Relaxed structures from a DFT study of Si at the coincidence interface of Cu(111) with Ru(0001)

They can include metastable forms and reference structures, such as a clean host or a free molecule. Learned potentials proposed many of the starting structures, and made any amorphous part.

A periodic cell (Cu90Ru48Si), relaxed in r2SCAN with the first 25 atoms held:
139
Lattice="8.8487 2.1895 0 -6.3205 6.5684 0 0 0 23.3596" pbc="T T T"
Ru 1.865 1.82 19.224
Ru -0.64 2.51 19.224
Ru 6.286 2.876 19.211
Ru 3.736 3.631 19.201
Ru 1.248 4.398 19.211
Ru -1.245 5.075 19.206
Ru 5.706 5.415 19.201
Ru -3.764 5.81 19.211
Ru 3.176 6.228 19.201
Ru -6.305 6.564 19.224
Ru 0.625 6.946 19.206
Ru -1.931 7.631 19.206
Cu 0.414 1.442 21.442
Cu 3.009 1.428 21.478
Cu 5.542 1.465 21.459
Cu 1.751 3.516 21.503
Cu -0.872 3.696 21.478
Cu 6.797 3.752 21.503
Cu 0.398 5.747 21.459
Cu -4.779 5.815 21.503
Cu -2.171 5.871 21.459
Cu 1.633 7.959 21.478
Cu 4.341 3.645 21.597
Cu -3.459 3.742 21.597
Cu 2.886 5.696 21.597
Cu 1.685 0.736 0.179
Cu -2.117 2.923 0.223
Cu 0.398 2.896 0.178
Cu 2.965 2.902 0.224
Cu 5.526 2.894 0.234
Cu 8.02 2.891 0.178
Cu -3.392 5.144 0.234
Cu -0.874 5.102 0.191
Cu 1.647 5.054 0.234
Cu -2.09 7.303 0.191
Cu 0.425 7.255 0.191
Cu 2.934 7.268 0.224
Cu 4.21 5.094 0.281
Cu -0.843 2.167 2.263
Cu 1.68 2.183 2.264
Cu 4.225 2.182 2.275
Cu 6.763 2.161 2.268
Cu -2.115 4.37 2.275
Cu 0.399 4.356 2.27
Cu 2.94 4.362 2.296
Cu 5.486 4.358 2.295
Cu 1.687 6.544 2.276
Cu -5.889 6.558 2.265
Cu -3.366 6.58 2.27
Cu -0.841 6.555 2.257
Cu 4.218 6.565 2.296
Cu 5.491 1.447 4.324
Cu 0.43 1.45 4.34
Cu 2.959 1.459 4.337
Cu -3.361 3.633 4.346
Cu -0.843 3.633 4.34
Cu 1.68 3.638 4.34
Cu 4.217 3.64 4.345
Cu 6.758 3.626 4.337
Cu -4.62 5.841 4.338
Cu -2.098 5.831 4.325
Cu 0.427 5.825 4.327
Cu 2.962 5.832 4.347
Cu 1.704 8.013 4.338
Cu 1.707 0.735 6.412
Cu -2.092 2.891 6.405
Cu 0.422 2.912 6.414
Cu 2.946 2.921 6.403
Cu 5.486 2.922 6.385
Cu 8.029 2.901 6.412
Cu -3.363 5.088 6.385
Cu -0.831 5.102 6.392
Cu 1.711 5.1 6.389
Cu 4.226 5.1 6.415
Cu -2.09 7.29 6.387
Cu 0.437 7.289 6.39
Cu 2.981 7.301 6.405
Cu 4.184 2.191 8.435
Cu -2.075 4.327 8.441
Si -0.822 6.564 8.406
Cu 1.734 6.598 8.443
Cu -0.833 2.157 8.498
Cu 1.682 2.202 8.494
Cu 6.739 2.176 8.454
Cu 0.44 4.398 8.462
Cu 2.958 4.394 8.483
Cu 5.476 4.355 8.483
Cu -3.334 6.542 8.452
Cu -5.853 6.57 8.496
Cu 4.252 6.551 8.483
Cu 5.357 1.444 10.428
Cu -1.992 5.726 10.431
Cu 0.498 5.973 10.444
Cu 2.888 1.34 10.537
Cu 1.653 8.15 10.547
Cu 0.438 1.453 10.591
Cu -3.296 3.597 10.576
Cu -0.693 3.632 10.55
Cu 4.153 3.619 10.572
Cu 1.74 3.696 10.557
Cu 6.684 3.655 10.556
Cu -4.581 5.763 10.555
Cu 2.983 5.904 10.579
Ru 3.395 2.19 12.828
Ru 0.822 2.881 12.813
Ru 7.817 3.246 12.812
Ru -1.721 3.632 12.83
Ru 5.293 4.002 12.828
Ru 2.737 4.689 12.829
Ru 0.184 5.406 12.835
Ru -2.347 6.215 12.833
Ru 4.606 6.556 12.829
Ru -4.851 6.931 12.813
Ru 2.11 7.234 12.828
Ru -0.379 8 12.833
Ru 1.893 1.807 14.937
Ru -0.642 2.529 14.938
Ru 6.317 2.898 14.936
Ru 1.262 4.353 14.94
Ru -1.279 5.085 14.921
Ru -3.801 5.815 14.939
Ru 0.633 6.903 14.922
Ru -1.897 7.648 14.919
Ru 2.527 8.73 14.939
Ru 3.79 3.634 14.958
Ru 5.675 5.448 14.958
Ru 3.162 6.174 14.961
Ru 3.364 2.166 17.098
Ru 0.834 2.903 17.097
Ru 7.787 3.257 17.098
Ru -1.688 3.627 17.097
Ru 5.258 3.984 17.117
Ru 2.727 4.73 17.116
Ru 0.2 5.458 17.076
Ru -2.315 6.184 17.078
Ru 4.639 6.549 17.118
Ru -4.845 6.914 17.099
Ru 2.1 7.28 17.097
Ru -0.429 8 17.078

A periodic cell (Cu91Ru48Si), relaxed in r2SCAN with the first 25 atoms held:
140
Lattice="8.8487 2.1895 0 -6.3205 6.5684 0 0 0 23.3596" pbc="T T T"
Ru 1.865 1.82 19.224
Ru -0.64 2.51 19.224
Ru 6.286 2.876 19.211
Ru 3.736 3.631 19.201
Ru 1.248 4.398 19.211
Ru -1.245 5.075 19.206
Ru 5.706 5.415 19.201
Ru -3.764 5.81 19.211
Ru 3.176 6.228 19.201
Ru -6.305 6.564 19.224
Ru 0.625 6.946 19.206
Ru -1.931 7.631 19.206
Cu 0.414 1.442 21.442
Cu 3.009 1.428 21.478
Cu 5.542 1.465 21.459
Cu 1.751 3.516 21.503
Cu -0.872 3.696 21.478
Cu 6.797 3.752 21.503
Cu 0.398 5.747 21.459
Cu -4.779 5.815 21.503
Cu -2.171 5.871 21.459
Cu 1.633 7.959 21.478
Cu 4.341 3.645 21.597
Cu -3.459 3.742 21.597
Cu 2.886 5.696 21.597
Cu 1.682 0.736 0.168
Cu -2.122 2.924 0.212
Cu 0.394 2.895 0.168
Cu 2.965 2.9 0.213
Cu 5.525 2.893 0.226
Cu 8.017 2.889 0.168
Cu -3.396 5.143 0.225
Cu -0.878 5.101 0.184
Cu 1.644 5.051 0.225
Cu -2.091 7.302 0.184
Cu 0.421 7.252 0.184
Cu 2.93 7.264 0.212
Cu 4.207 5.092 0.272
Cu -0.852 2.164 2.239
Cu 1.678 2.18 2.24
Cu -5.893 6.55 2.24
Cu -0.845 6.551 2.247
Cu 4.222 2.18 2.261
Cu 6.759 2.155 2.252
Cu -2.123 4.368 2.261
Cu 0.393 4.352 2.252
Cu 2.938 4.357 2.279
Cu 5.48 4.357 2.278
Cu 1.684 6.536 2.261
Cu -3.37 6.577 2.252
Cu 4.211 6.559 2.279
Cu 0.421 1.442 4.284
Cu 5.484 1.438 4.307
Cu 2.955 1.456 4.31
Cu -3.374 3.625 4.328
Cu -0.857 3.628 4.311
Cu 1.672 3.634 4.306
Cu 4.211 3.637 4.329
Cu 6.746 3.617 4.304
Cu -4.626 5.83 4.304
Cu -2.107 5.826 4.307
Cu 0.417 5.817 4.308
Cu 2.957 5.82 4.328
Cu 1.695 7.998 4.31
Cu 1.689 0.729 6.341
Cu 0.412 2.892 6.342
Cu 8.026 2.894 6.342
Cu -2.111 2.861 6.365
Cu 2.925 2.927 6.367
Cu 5.468 2.898 6.355
Cu -3.357 5.079 6.353
Cu -0.843 5.103 6.373
Cu 1.695 5.104 6.355
Cu 4.218 5.09 6.425
Cu -2.088 7.279 6.372
Cu 0.418 7.269 6.375
Cu 2.991 7.292 6.367
Cu 6.768 2.202 8.343
Cu 0.445 4.327 8.344
Cu -3.402 6.552 8.338
Cu -0.81 2.167 8.438
Cu 1.676 2.15 8.437
Cu 4.135 2.2 8.366
Cu -2.081 4.27 8.363
Cu -5.902 6.573 8.437
Cu 1.76 6.61 8.368
Cu 5.46 4.296 8.495
Cu 2.913 4.414 8.495
Cu 4.289 6.56 8.495
Cu -0.836 6.55 8.588
Cu 5.435 2.033 10.338
Cu -2.589 5.482 10.326
Cu 0.962 5.566 10.337
Cu 3.006 1.242 10.495
Cu 1.769 3.399 10.545
Cu -0.694 3.774 10.5
Cu 6.905 3.818 10.546
Cu -4.867 5.863 10.546
Cu 1.496 8.065 10.5
Cu 0.426 1.438 10.592
Cu 4.019 3.737 10.608
Cu 5.489 5.596 10.613
Cu 3.146 5.939 10.611
Si -0.84 6.547 11.045
Ru 1.482 0.37 12.837
Ru 3.374 2.201 12.814
Ru 0.812 2.886 12.834
Ru 7.818 3.235 12.834
Ru -1.718 3.607 12.815
Ru 5.302 3.99 12.823
Ru 2.72 4.687 12.822
Ru 0.221 5.409 12.846
Ru -2.358 6.188 12.843
Ru 4.616 6.573 12.825
Ru 2.136 7.251 12.814
Ru -0.393 8.032 12.847
Ru 1.897 1.809 14.942
Ru -0.642 2.533 14.943
Ru 3.793 3.633 14.948
Ru -1.277 5.079 14.931
Ru 5.677 5.453 14.949
Ru 0.64 6.908 14.932
Ru -1.902 7.653 14.931
Ru 2.527 8.729 14.944
Ru 6.321 2.911 14.978
Ru 1.27 4.348 14.978
Ru -3.809 5.813 14.978
Ru 3.159 6.174 14.951
Ru 3.364 2.168 17.103
Ru 0.833 2.9 17.105
Ru 7.792 3.257 17.106
Ru -1.689 3.627 17.102
Ru 5.255 3.988 17.12
Ru 2.733 4.732 17.119
Ru 0.2 5.459 17.079
Ru -2.314 6.185 17.08
Ru 4.638 6.545 17.121
Ru -4.845 6.916 17.107
Ru 2.102 7.279 17.103
Ru -0.429 7.999 17.08

A slab (Cu90Ru48Si), relaxed in r2SCAN with the first 25 atoms held:
139
Lattice="8.8487 2.1895 0 -6.3205 6.5684 0 0 0 34.05" pbc="T T F"
Ru 1.866 1.82 12.896
Ru -0.639 2.51 12.896
Ru 6.286 2.876 12.884
Ru 3.737 3.631 12.874
Ru 1.248 4.398 12.884
Ru -1.245 5.075 12.879
Ru 5.706 5.415 12.874
Ru -3.764 5.81 12.884
Ru 3.176 6.228 12.874
Ru -6.305 6.564 12.896
Ru 0.625 6.947 12.879
Ru -1.93 7.631 12.879
Cu 0.414 1.442 15.114
Cu 5.542 1.466 15.132
Cu 0.399 5.747 15.132
Cu -2.17 5.871 15.132
Cu 3.009 1.429 15.15
Cu 1.751 3.516 15.176
Cu -0.872 3.696 15.15
Cu 6.798 3.752 15.176
Cu -4.779 5.815 15.176
Cu 1.633 7.959 15.15
Cu 4.342 3.646 15.269
Cu -3.458 3.742 15.269
Cu 2.887 5.697 15.269
Ru 3.358 2.174 6.508
Ru 0.829 2.901 6.509
Ru 7.786 3.264 6.508
Ru -1.697 3.628 6.509
Ru 5.255 3.996 6.511
Ru 2.728 4.726 6.511
Ru 0.2 5.455 6.505
Ru -2.328 6.186 6.505
Ru 4.626 6.55 6.511
Ru -4.854 6.918 6.509
Ru 2.1 7.281 6.508
Ru -0.431 8.01 6.506
Ru 1.886 1.808 8.613
Ru -0.641 2.535 8.614
Ru 6.31 2.903 8.607
Ru 3.781 3.633 8.605
Ru 1.257 4.361 8.607
Ru -1.273 5.088 8.6
Ru 5.678 5.454 8.605
Ru -3.802 5.819 8.607
Ru 3.153 6.186 8.604
Ru 0.625 6.917 8.599
Ru -1.907 7.647 8.6
Ru 2.52 8.741 8.613
Ru 3.362 2.171 10.775
Ru 0.833 2.907 10.781
Ru 7.785 3.262 10.782
Ru -1.69 3.63 10.775
Ru 5.255 3.99 10.789
Ru 2.729 4.735 10.788
Ru 0.202 5.463 10.753
Ru -2.318 6.186 10.754
Ru 4.636 6.55 10.788
Ru -4.847 6.916 10.78
Ru 2.1 7.283 10.774
Ru -0.432 8.005 10.754
Cu 1.68 0.729 17.213
Cu 0.391 2.889 17.214
Cu 8.013 2.883 17.214
Cu -0.878 5.094 17.231
Cu 0.419 7.248 17.229
Cu -2.094 7.295 17.23
Cu -2.123 2.915 17.258
Cu 2.961 2.893 17.258
Cu 5.52 2.886 17.268
Cu 1.642 5.046 17.271
Cu -3.396 5.135 17.271
Cu 4.205 5.084 17.315
Cu 2.928 7.259 17.258
Cu -0.857 2.155 19.301
Cu 1.67 2.171 19.3
Cu 4.215 2.169 19.317
Cu 6.747 2.15 19.311
Cu 0.392 4.343 19.314
Cu 2.932 4.346 19.333
Cu 5.474 4.344 19.334
Cu -2.125 4.356 19.316
Cu -5.902 6.544 19.297
Cu -0.85 6.542 19.305
Cu 1.673 6.531 19.316
Cu 4.203 6.547 19.33
Cu -3.377 6.564 19.308
Cu 0.406 1.427 21.364
Cu 2.938 1.432 21.373
Cu 5.468 1.425 21.383
Cu -3.385 3.61 21.384
Cu -0.864 3.61 21.381
Cu 1.666 3.612 21.385
Cu 4.201 3.613 21.394
Cu 6.73 3.609 21.385
Cu -4.646 5.809 21.369
Cu -2.118 5.807 21.372
Cu 0.407 5.803 21.383
Cu 2.935 5.8 21.383
Cu 1.676 7.993 21.372
Cu 1.669 0.696 23.422
Cu 0.4 2.877 23.447
Cu 7.992 2.88 23.445
Cu -3.384 5.067 23.427
Cu -0.859 5.071 23.447
Cu -2.123 7.258 23.445
Cu 0.406 7.261 23.449
Cu 2.93 7.257 23.428
Cu -2.126 2.877 23.453
Cu 2.933 2.879 23.454
Cu 5.462 2.879 23.461
Cu 1.669 5.066 23.451
Cu 4.195 5.07 23.454
Cu -0.858 2.136 25.515
Cu 4.19 2.136 25.515
Cu 6.733 2.145 25.514
Cu 1.665 2.153 25.5
Cu -2.119 4.33 25.5
Cu 0.402 4.333 25.507
Cu 2.934 4.342 25.517
Cu 5.452 4.341 25.517
Cu -5.907 6.518 25.487
Cu -3.402 6.517 25.486
Cu -0.872 6.524 25.513
Cu 1.659 6.52 25.5
Cu 4.194 6.539 25.49
Cu 5.469 1.411 27.545
Cu -0.858 3.589 27.544
Cu 1.671 3.611 27.545
Cu 4.186 3.591 27.548
Cu 6.714 3.611 27.547
Cu 0.387 5.791 27.544
Cu 0.42 1.385 27.564
Cu 2.916 1.384 27.564
Cu -3.409 3.626 27.566
Si -4.657 5.79 27.567
Cu -2.16 5.785 27.562
Cu 2.939 5.82 27.564
Cu 1.693 7.982 27.563

A slab (Cu91Ru48Si), relaxed in r2SCAN with the first 25 atoms held:
140
Lattice="8.8487 2.1895 0 -6.3205 6.5684 0 0 0 34.05" pbc="T T F"
Ru 1.866 1.82 12.896
Ru -0.639 2.51 12.896
Ru 6.286 2.876 12.884
Ru 3.737 3.631 12.874
Ru 1.248 4.398 12.884
Ru -1.245 5.075 12.879
Ru 5.706 5.415 12.874
Ru -3.764 5.81 12.884
Ru 3.176 6.228 12.874
Ru -6.305 6.564 12.896
Ru 0.625 6.947 12.879
Ru -1.93 7.631 12.879
Cu 0.414 1.442 15.114
Cu 5.542 1.466 15.132
Cu 0.399 5.747 15.132
Cu -2.17 5.871 15.132
Cu 3.009 1.429 15.15
Cu 1.751 3.516 15.176
Cu -0.872 3.696 15.15
Cu 6.798 3.752 15.176
Cu -4.779 5.815 15.176
Cu 1.633 7.959 15.15
Cu 4.342 3.646 15.269
Cu -3.458 3.742 15.269
Cu 2.887 5.697 15.269
Si 2.519 8.737 4.731
Ru 3.365 2.169 6.511
Ru 0.834 2.918 6.519
Ru 7.726 3.326 6.452
Ru -1.706 3.627 6.509
Ru 5.255 4.003 6.513
Ru 2.722 4.721 6.513
Ru 0.203 5.446 6.507
Ru -2.324 6.192 6.508
Ru 4.638 6.537 6.519
Ru -4.771 6.937 6.45
Ru 2.074 7.193 6.451
Ru -0.449 8.006 6.515
Ru 1.885 1.807 8.617
Ru -0.643 2.533 8.617
Ru 6.311 2.902 8.611
Ru 3.781 3.632 8.606
Ru 1.256 4.362 8.602
Ru -1.275 5.087 8.599
Ru 5.678 5.453 8.6
Ru -3.803 5.82 8.609
Ru 3.152 6.188 8.609
Ru 0.627 6.917 8.602
Ru -1.909 7.646 8.595
Ru 2.52 8.741 8.613
Ru 3.361 2.171 10.775
Ru 0.833 2.906 10.789
Ru 7.787 3.259 10.78
Ru -1.69 3.63 10.775
Ru 5.255 3.99 10.788
Ru 2.729 4.734 10.788
Ru 0.201 5.463 10.753
Ru -2.318 6.185 10.753
Ru 4.636 6.55 10.795
Ru -4.851 6.915 10.778
Ru 2.102 7.286 10.774
Ru -0.433 8.004 10.76
Cu 1.682 0.729 17.212
Cu 0.393 2.89 17.213
Cu 8.016 2.883 17.212
Cu -0.877 5.095 17.23
Cu 0.42 7.249 17.229
Cu -2.093 7.296 17.228
Cu -2.121 2.917 17.258
Cu 2.962 2.894 17.258
Cu 5.521 2.888 17.27
Cu 1.644 5.048 17.269
Cu -3.395 5.136 17.271
Cu 4.206 5.087 17.315
Cu 2.929 7.26 17.257
Cu -0.855 2.154 19.299
Cu 1.67 2.17 19.299
Cu 4.213 2.168 19.315
Cu 6.75 2.15 19.309
Cu 0.393 4.345 19.309
Cu 2.933 4.35 19.332
Cu 5.475 4.348 19.332
Cu -2.125 4.358 19.316
Cu -5.899 6.544 19.298
Cu -0.852 6.542 19.303
Cu 1.676 6.532 19.314
Cu -3.377 6.564 19.31
Cu 4.205 6.55 19.333
Cu 0.409 1.427 21.369
Cu 2.936 1.434 21.375
Cu 5.468 1.427 21.374
Cu -3.383 3.617 21.387
Cu -0.86 3.613 21.374
Cu 1.667 3.616 21.378
Cu 4.201 3.617 21.386
Cu 6.733 3.612 21.378
Cu -4.644 5.812 21.378
Cu -2.12 5.809 21.375
Cu 0.406 5.805 21.374
Cu 2.937 5.806 21.386
Cu 1.68 7.993 21.374
Cu 1.67 0.698 23.439
Cu -2.122 2.884 23.443
Cu 0.404 2.884 23.439
Cu 2.933 2.887 23.443
Cu 5.463 2.885 23.442
Cu 7.992 2.885 23.44
Cu -3.386 5.077 23.443
Cu -0.859 5.074 23.438
Cu 1.668 5.075 23.442
Cu 4.198 5.075 23.447
Cu -2.122 7.266 23.438
Cu 0.407 7.264 23.438
Cu 2.936 7.266 23.443
Cu -0.861 2.148 25.498
Cu 1.667 2.149 25.498
Cu 4.195 2.148 25.498
Cu 6.724 2.148 25.498
Cu -2.125 4.338 25.498
Cu 0.402 4.337 25.497
Cu 2.93 4.338 25.501
Cu 5.46 4.337 25.501
Cu -5.917 6.528 25.498
Cu -3.389 6.528 25.498
Cu -0.861 6.527 25.495
Cu 1.667 6.527 25.498
Cu 4.196 6.528 25.501
Cu 0.403 1.415 27.54
Cu 2.931 1.416 27.54
Cu 5.46 1.415 27.54
Cu -3.389 3.605 27.542
Cu -0.861 3.605 27.54
Cu 1.667 3.605 27.54
Cu 4.196 3.605 27.541
Cu 6.724 3.604 27.542
Cu -4.653 5.795 27.54
Cu -2.125 5.795 27.539
Cu 0.403 5.794 27.538
Cu 2.931 5.795 27.541
Cu 1.667 7.984 27.54

A slab (Cu91Ru48Si), relaxed in r2SCAN with the first 25 atoms held:
140
Lattice="8.8487 2.1895 0 -6.3205 6.5684 0 0 0 34.05" pbc="T T F"
Ru 1.866 1.82 12.896
Ru -0.639 2.51 12.896
Ru 6.286 2.876 12.884
Ru 3.737 3.631 12.874
Ru 1.248 4.398 12.884
Ru -1.245 5.075 12.879
Ru 5.706 5.415 12.874
Ru -3.764 5.81 12.884
Ru 3.176 6.228 12.874
Ru -6.305 6.564 12.896
Ru 0.625 6.947 12.879
Ru -1.93 7.631 12.879
Cu 0.414 1.442 15.114
Cu 5.542 1.466 15.132
Cu 0.399 5.747 15.132
Cu -2.17 5.871 15.132
Cu 3.009 1.429 15.15
Cu 1.751 3.516 15.176
Cu -0.872 3.696 15.15
Cu 6.798 3.752 15.176
Cu -4.779 5.815 15.176
Cu 1.633 7.959 15.15
Cu 4.342 3.646 15.269
Cu -3.458 3.742 15.269
Cu 2.887 5.697 15.269
Si -0.856 6.549 4.64
Ru 5.899 1.473 6.44
Ru 0.223 5.43 6.439
Ru -2.362 6.178 6.442
Ru 3.348 2.185 6.506
Ru 0.83 2.896 6.516
Ru 7.788 3.265 6.518
Ru -1.7 3.612 6.507
Ru 5.254 3.999 6.518
Ru 2.731 4.726 6.519
Ru 4.624 6.546 6.52
Ru -4.858 6.919 6.518
Ru 2.115 7.284 6.506
Ru 1.887 1.804 8.607
Ru -0.639 2.538 8.607
Ru 6.31 2.905 8.637
Ru 3.784 3.631 8.6
Ru 1.257 4.359 8.636
Ru -1.273 5.09 8.595
Ru 5.678 5.456 8.599
Ru -3.805 5.818 8.637
Ru 3.15 6.184 8.6
Ru 0.623 6.916 8.594
Ru -1.906 7.645 8.595
Ru 2.516 8.741 8.607
Ru 0.199 5.465 10.744
Ru -2.314 6.185 10.743
Ru -0.434 8.002 10.745
Ru 3.362 2.17 10.778
Ru 0.831 2.905 10.783
Ru 7.787 3.261 10.782
Ru -1.69 3.631 10.778
Ru 5.253 3.991 10.79
Ru 2.731 4.735 10.788
Ru 4.635 6.548 10.789
Ru -4.848 6.917 10.783
Ru 2.099 7.283 10.778
Cu 1.682 0.729 17.213
Cu 0.393 2.89 17.213
Cu 8.016 2.883 17.212
Cu -0.877 5.096 17.229
Cu 0.42 7.249 17.229
Cu -2.094 7.296 17.229
Cu -2.122 2.916 17.257
Cu 2.962 2.894 17.257
Cu 5.521 2.888 17.27
Cu 1.644 5.048 17.27
Cu -3.395 5.136 17.271
Cu 4.206 5.087 17.315
Cu 2.93 7.26 17.257
Cu -0.855 2.155 19.299
Cu 1.67 2.171 19.298
Cu 4.213 2.169 19.315
Cu 6.75 2.151 19.309
Cu 0.392 4.345 19.309
Cu 5.475 4.349 19.333
Cu -2.125 4.358 19.315
Cu 2.933 4.35 19.332
Cu -5.899 6.544 19.299
Cu -0.852 6.543 19.303
Cu 1.676 6.533 19.314
Cu -3.378 6.565 19.31
Cu 4.205 6.551 19.333
Cu 0.409 1.428 21.369
Cu 2.936 1.435 21.375
Cu 5.468 1.427 21.374
Cu -3.384 3.618 21.387
Cu -0.861 3.613 21.374
Cu 1.666 3.617 21.378
Cu 4.201 3.618 21.386
Cu 6.733 3.612 21.378
Cu -4.645 5.812 21.379
Cu -2.12 5.81 21.375
Cu 0.406 5.805 21.374
Cu 2.937 5.807 21.386
Cu 1.679 7.994 21.375
Cu 1.67 0.699 23.439
Cu -2.123 2.885 23.443
Cu 0.404 2.885 23.439
Cu 2.932 2.888 23.443
Cu 5.463 2.886 23.442
Cu 7.992 2.885 23.439
Cu -3.386 5.077 23.443
Cu -0.86 5.075 23.438
Cu 1.668 5.076 23.442
Cu 4.198 5.076 23.448
Cu -2.123 7.267 23.438
Cu 0.406 7.265 23.438
Cu 2.935 7.266 23.443
Cu -0.861 2.148 25.498
Cu 1.666 2.149 25.498
Cu 4.195 2.149 25.498
Cu 6.724 2.149 25.497
Cu -2.125 4.339 25.499
Cu 0.402 4.338 25.497
Cu 2.93 4.339 25.501
Cu 5.459 4.338 25.501
Cu -5.917 6.529 25.498
Cu -3.389 6.529 25.498
Cu -0.861 6.528 25.496
Cu 1.667 6.528 25.498
Cu 4.196 6.529 25.501
Cu 0.403 1.417 27.54
Cu 2.931 1.417 27.54
Cu 5.459 1.416 27.539
Cu -3.389 3.606 27.542
Cu -0.862 3.606 27.54
Cu 1.666 3.606 27.541
Cu 4.195 3.606 27.541
Cu 6.724 3.605 27.541
Cu -4.653 5.796 27.541
Cu -2.125 5.796 27.539
Cu 0.403 5.795 27.538
Cu 2.931 5.796 27.541
Cu 1.667 7.985 27.539
